Relaxed structures: P63/m Si3N4(10-10) on P42/mnm TiO2(100)

3 cells of Si3N4(10-10) on 5 of TiO2(100), with [0001] along [001]; the film is strained by +1.9% and +0.6% in the plane and −0.8% along its normal. The learned potential PET-MAD placed the film on the substrate, for up to three pairs of terminations. DFT then relaxed up to 6 Å on each side of the interface, with the rest of the substrate held and the rest of the film rigid, and the same atoms of each slab alone.

The interface (72 N, 80 O, 54 Si and 40 Ti atoms), relaxed in r2SCAN+rVV10:
246
Lattice="2.9574 0 0 0 22.9374 0 0 0 50.4" pbc="T T F"
O 2.956 1.715 6.568
O 2.956 6.302 6.568
O 2.956 10.89 6.568
O 2.956 15.477 6.568
O 2.956 20.065 6.568
Ti 1.475 2.211 7.543
Ti 1.475 6.799 7.543
Ti 1.475 11.386 7.543
Ti 1.475 15.973 7.543
Ti 1.475 20.561 7.543
O 0.003 3.413 8.325
O 0.003 8 8.325
O 0.003 12.588 8.325
O 0.003 17.175 8.325
O 0.003 21.763 8.325
O 1.48 1.005 8.912
O 1.48 5.592 8.912
O 1.48 10.18 8.912
O 1.48 14.767 8.912
O 1.48 19.355 8.912
Ti 2.948 4.555 9.785
Ti 2.948 9.142 9.785
Ti 2.948 13.73 9.785
Ti 2.948 18.317 9.785
Ti 2.948 22.905 9.785
O 1.478 3.74 10.68
O 1.478 8.327 10.68
O 1.478 12.915 10.68
O 1.478 17.502 10.68
O 1.478 22.09 10.68
O 0.001 1.45 11.194
O 0.001 6.037 11.194
O 0.001 10.625 11.194
O 0.001 15.212 11.194
O 0.001 19.8 11.194
Ti 1.479 2.294 12.099
Ti 1.479 6.881 12.099
Ti 1.479 11.469 12.099
Ti 1.479 16.056 12.099
Ti 1.479 20.644 12.099
O 0 3.192 12.997
O 0 7.779 12.997
O 0 12.367 12.997
O 0 16.954 12.997
O 0 21.542 12.997
O 1.479 0.898 13.495
O 1.479 5.485 13.495
O 1.479 10.073 13.495
O 1.479 14.66 13.495
O 1.479 19.248 13.495
Ti 0 0 14.392
Ti 0 4.588 14.392
Ti 0 9.175 14.392
Ti 0 13.762 14.392
Ti 0 18.35 14.392
O 1.479 3.689 15.29
O 1.479 8.277 15.29
O 1.479 12.865 15.29
O 1.479 17.452 15.29
O 1.479 22.039 15.29
O 0 1.396 15.788
O 0 5.983 15.788
O 0 10.571 15.788
O 0 15.158 15.788
O 0 19.746 15.788
Ti 1.479 2.294 16.686
Ti 1.479 6.881 16.686
Ti 1.479 11.469 16.686
Ti 1.479 16.056 16.686
Ti 1.479 20.644 16.686
O 0 3.192 17.584
O 0 7.779 17.584
O 0 12.367 17.584
O 0 16.954 17.584
O 0 21.542 17.584
O 1.479 0.898 18.082
O 1.479 5.485 18.082
O 1.479 10.073 18.082
O 1.479 14.66 18.082
O 1.479 19.248 18.082
Ti 0 0 18.98
Ti 0 4.588 18.98
Ti 0 9.175 18.98
Ti 0 13.762 18.98
Ti 0 18.35 18.98
O 1.478 22.061 19.803
O 1.478 3.699 19.891
O 1.479 8.292 19.854
O 1.479 12.891 19.864
O 1.48 17.378 19.973
O 0.006 19.746 20.264
O 2.957 6.019 20.418
O 0 10.568 20.408
O 2.956 1.288 20.56
O 0.001 15.119 20.56
Ti 1.479 6.96 21.21
Ti 1.423 20.772 21.207
Ti 1.479 11.397 21.304
Ti 1.479 16.06 21.296
Ti 1.477 2.067 21.489
O 2.942 21.581 22.039
O 2.957 7.898 22.091
O 0 12.498 22.114
O 2.956 3.258 22.183
O 0.001 16.914 22.419
O 1.48 19.243 22.429
O 1.478 5.656 22.74
O 1.478 10.283 22.766
O 1.479 14.645 23.021
O 1.476 1.077 23.069
Ti 2.956 4.611 23.324
Ti 0 18.485 23.326
Ti 0 13.597 23.544
Ti 2.957 9.065 23.608
Ti 2.946 22.802 24.087
O 1.469 21.748 24.21
O 1.478 8.296 24.268
O 1.479 12.505 24.443
O 1.478 3.949 24.486
O 1.478 18.515 24.663
Si 1.478 11.537 25.833
N 2.957 10.566 25.906
N 2.953 0.061 26.162
Si 1.477 3.756 26.158
Si 1.478 18.854 26.322
N 2.957 15.177 26.357
N 2.956 2.92 26.485
N 2.957 7.779 26.458
N 1.477 20.541 26.638
N 1.478 5.361 26.714
N 2.957 18.14 26.791
N 1.478 12.779 26.979
Si 2.956 21.443 26.984
Si 2.957 6.253 27.118
Si 2.957 13.711 27.233
Si 2.955 1.368 27.308
Si 0 9.232 27.259
Si 2.957 16.5 27.446
N 1.479 9.459 28.218
N 1.476 1.404 28.265
N 1.478 16.574 28.381
N 2.956 21.652 28.723
N 2.957 6.325 28.85
N 2.957 13.989 28.919
Si 1.478 6.381 29.747
Si 1.478 21.669 29.673
Si 1.478 14.027 29.794
Si 1.477 1.698 29.996
Si 1.478 9.413 29.989
Si 1.478 16.985 30.053
N 2.956 2.559 30.423
N 2.957 10.211 30.475
N 2.957 17.851 30.462
N 1.478 0.118 30.726
N 1.478 4.957 30.746
N 1.478 7.809 30.723
N 1.478 20.252 30.695
N 1.478 12.597 30.76
N 1.478 15.428 30.787
Si 2.957 4.145 31.186
Si 2.957 11.791 31.186
Si 2.957 19.437 31.186
Si 1.478 7.564 32.458
Si 1.478 15.209 32.458
Si 1.478 22.855 32.458
N 0 3.947 32.905
N 0 6.764 32.95
N 0 11.593 32.905
N 0 14.41 32.95
N 0 19.239 32.905
N 0 22.056 32.95
N 1.478 1.52 33.133
N 1.478 9.166 33.133
N 1.478 16.812 33.133
Si 2.956 2.351 33.573
Si 2.956 9.996 33.573
Si 2.956 17.642 33.573
Si 2.956 5.335 33.941
Si 2.956 12.981 33.941
Si 2.956 20.627 33.941
N 1.477 5.36 34.874
N 1.477 13.005 34.874
N 1.477 20.651 34.874
N 2.955 2.523 35.298
N 2.955 10.169 35.298
N 2.955 17.814 35.298
Si 1.477 2.551 36.23
Si 1.477 10.197 36.23
Si 1.477 17.843 36.23
Si 1.476 5.535 36.597
Si 1.476 13.181 36.597
Si 1.476 20.827 36.597
N 2.955 6.369 37.032
N 2.955 14.015 37.032
N 2.955 21.661 37.032
N 1.478 1.122 37.225
N 1.478 8.768 37.225
N 1.478 16.414 37.225
N 1.477 3.939 37.268
N 1.477 11.585 37.268
N 1.477 19.231 37.268
Si 2.957 0.322 37.716
Si 2.957 7.968 37.716
Si 2.957 15.614 37.716
Si 1.478 3.741 38.987
Si 1.478 11.386 38.987
Si 1.478 19.032 38.987
N 2.957 0.117 39.443
N 2.957 7.763 39.443
N 2.957 15.408 39.443
N 2.957 2.947 39.469
N 2.957 10.593 39.469
N 2.957 18.239 39.469
N 1.477 5.334 39.674
N 1.477 12.98 39.674
N 1.477 20.625 39.674
Si 2.956 6.162 40.109
Si 2.956 13.807 40.109
Si 2.956 21.453 40.109
Si 2.956 1.523 40.457
Si 2.956 9.169 40.457
Si 2.956 16.815 40.457
N 1.477 1.581 41.378
N 1.477 9.227 41.378
N 1.477 16.873 41.378
N 2.956 6.275 41.849
N 2.956 13.921 41.849
N 2.956 21.566 41.849
Si 1.477 6.548 42.794
Si 1.477 14.194 42.794
Si 1.477 21.84 42.794
Si 1.476 1.606 43.136
Si 1.476 9.252 43.136
Si 1.476 16.898 43.136
N 2.955 2.553 43.514
N 2.955 10.199 43.514
N 2.955 17.844 43.514
Si 2.957 4.184 43.622
Si 2.957 11.83 43.622
Si 2.957 19.476 43.622
N 1.478 4.964 43.714
N 1.478 12.61 43.714
N 1.478 20.256 43.714
N 1.473 0.143 43.84
N 1.473 7.789 43.84
N 1.473 15.435 43.84

The strained slab of P63/m Si3N4(10-10) alone (72 N and 54 Si atoms), relaxed in r2SCAN+rVV10:
126
Lattice="2.9574 0 0 0 22.9374 0 0 0 30.72" pbc="T T F"
N 0.005 2.64 6.576
N 0.003 7.402 6.645
N 0.001 10.285 6.575
N 0 15.048 6.644
N 0.006 17.931 6.576
N 0.003 22.693 6.644
Si 1.483 3.323 7.027
Si 1.48 10.968 7.027
Si 1.485 18.613 7.027
N 1.482 4.98 7.212
N 1.48 12.625 7.213
N 1.483 20.271 7.213
Si 0.004 5.975 7.429
Si 0.001 13.621 7.428
Si 0.004 21.266 7.429
Si 0.002 1.107 7.516
Si 0.003 8.753 7.518
Si 2.957 16.398 7.517
N 1.481 1.616 8.481
N 1.481 9.261 8.482
N 1.478 16.908 8.482
N 0.003 6.308 9.156
N 0.001 13.952 9.155
N 0.002 21.599 9.155
Si 1.481 6.373 10.038
Si 1.48 14.018 10.037
Si 1.481 21.665 10.038
Si 1.48 1.742 10.268
Si 1.481 9.387 10.269
Si 1.479 17.033 10.269
N 0.002 2.593 10.689
N 0.002 10.239 10.689
N 0.001 17.885 10.688
N 1.481 0.167 11.004
N 1.481 4.957 11.027
N 1.481 7.811 11.004
N 1.481 12.603 11.026
N 1.48 15.457 11.004
N 1.481 20.249 11.026
Si 0.002 4.16 11.461
Si 0.002 11.806 11.461
Si 0.002 19.452 11.461
Si 1.481 7.578 12.732
Si 1.481 15.224 12.732
Si 1.481 22.87 12.732
N 0.003 3.962 13.179
N 0.003 6.779 13.225
N 0.003 11.608 13.179
N 0.003 14.425 13.225
N 0.003 19.254 13.179
N 0.003 22.071 13.225
N 1.481 1.535 13.408
N 1.481 9.181 13.408
N 1.481 16.826 13.408
Si 0.002 2.366 13.848
Si 0.002 10.011 13.848
Si 0.002 17.657 13.848
Si 0.002 5.35 14.216
Si 0.002 12.996 14.216
Si 0.002 20.642 14.216
N 1.48 5.375 15.148
N 1.48 13.02 15.148
N 1.48 20.666 15.148
N 0.001 2.538 15.573
N 0.001 10.184 15.573
N 0.001 17.829 15.573
Si 1.48 2.566 16.505
Si 1.48 10.212 16.505
Si 1.48 17.858 16.505
Si 1.479 5.55 16.872
Si 1.479 13.196 16.872
Si 1.479 20.842 16.872
N 0 6.384 17.307
N 0 14.03 17.307
N 0 21.676 17.307
N 1.481 1.137 17.5
N 1.48 3.954 17.543
N 1.481 8.783 17.5
N 1.48 11.6 17.543
N 1.481 16.429 17.5
N 1.48 19.245 17.543
Si 0.002 0.337 17.99
Si 0.002 7.983 17.99
Si 0.002 15.629 17.99
Si 1.481 3.756 19.262
Si 1.481 11.401 19.262
Si 1.481 19.047 19.262
N 0.003 0.132 19.717
N 0.002 2.962 19.744
N 0.003 7.777 19.717
N 0.002 10.608 19.744
N 0.003 15.423 19.717
N 0.002 18.253 19.744
N 1.48 5.349 19.948
N 1.48 12.995 19.948
N 1.48 20.64 19.948
Si 0.001 6.176 20.384
Si 0.001 13.822 20.384
Si 0.001 21.468 20.384
Si 0.001 1.538 20.732
Si 0.001 9.184 20.732
Si 0.001 16.83 20.732
N 1.48 1.596 21.653
N 1.48 9.242 21.653
N 1.48 16.888 21.653
N 0.001 6.29 22.124
N 0.001 13.935 22.124
N 0.001 21.581 22.124
Si 1.48 6.563 23.069
Si 1.48 14.209 23.069
Si 1.48 21.854 23.069
Si 1.479 1.621 23.41
Si 1.479 9.267 23.41
Si 1.479 16.913 23.41
N 0 2.568 23.789
N 0 10.214 23.789
N 0 17.859 23.789
Si 0.002 4.199 23.896
Si 0.002 11.845 23.896
Si 0.002 19.491 23.896
N 1.481 4.979 23.989
N 1.481 12.625 23.989
N 1.481 20.27 23.989
N 1.476 0.158 24.114
N 1.476 7.804 24.114
N 1.476 15.449 24.114
